Relaxed structures from a DFT study of the gas-phase abstraction Ru(EtCp)2 + OH → Ru(cyclo[C(CH2CH2)CHCHCHCH])(EtCp) + H2O

They can include metastable forms and fragments. Learned potentials proposed many of the starting structures.

The reactants' complex (14 C, 19 H, 1 O and 1 Ru atoms, doublet), relaxed in ωB97X-D3(BJ):
35
pbc="F F F"
Ru 0.062 0.567 0.133
C -1.217 -1.338 2.94
H -1.631 -2.15 3.557
H -1.439 -0.386 3.449
H -1.729 -1.341 1.966
C 0.282 -1.532 2.722
H 0.448 -2.472 2.179
H 0.802 -1.609 3.695
C 0.925 -0.428 1.93
C 1.856 -0.599 0.849
H 2.173 -1.561 0.455
C 2.251 0.676 0.371
H 2.944 0.876 -0.445
C 1.582 1.661 1.17
H 1.678 2.741 1.065
C 0.778 0.976 2.139
H 0.152 1.448 2.895
C 0.964 -0.307 -3.362
H 1.214 -0.942 -4.226
H 1.574 -0.63 -2.503
H 1.262 0.724 -3.61
C -0.523 -0.4 -3.025
H -0.798 -1.442 -2.806
H -1.122 -0.093 -3.901
C -0.937 0.442 -1.85
C -1.905 0.073 -0.852
H -2.368 -0.906 -0.773
C -2.062 1.149 0.055
H -2.711 1.165 0.93
C -1.206 2.213 -0.382
H -1.099 3.186 0.098
C -0.526 1.78 -1.567
H 0.187 2.37 -2.143
O -0.249 -1.895 -0.217
H 0.387 -2.017 -0.935
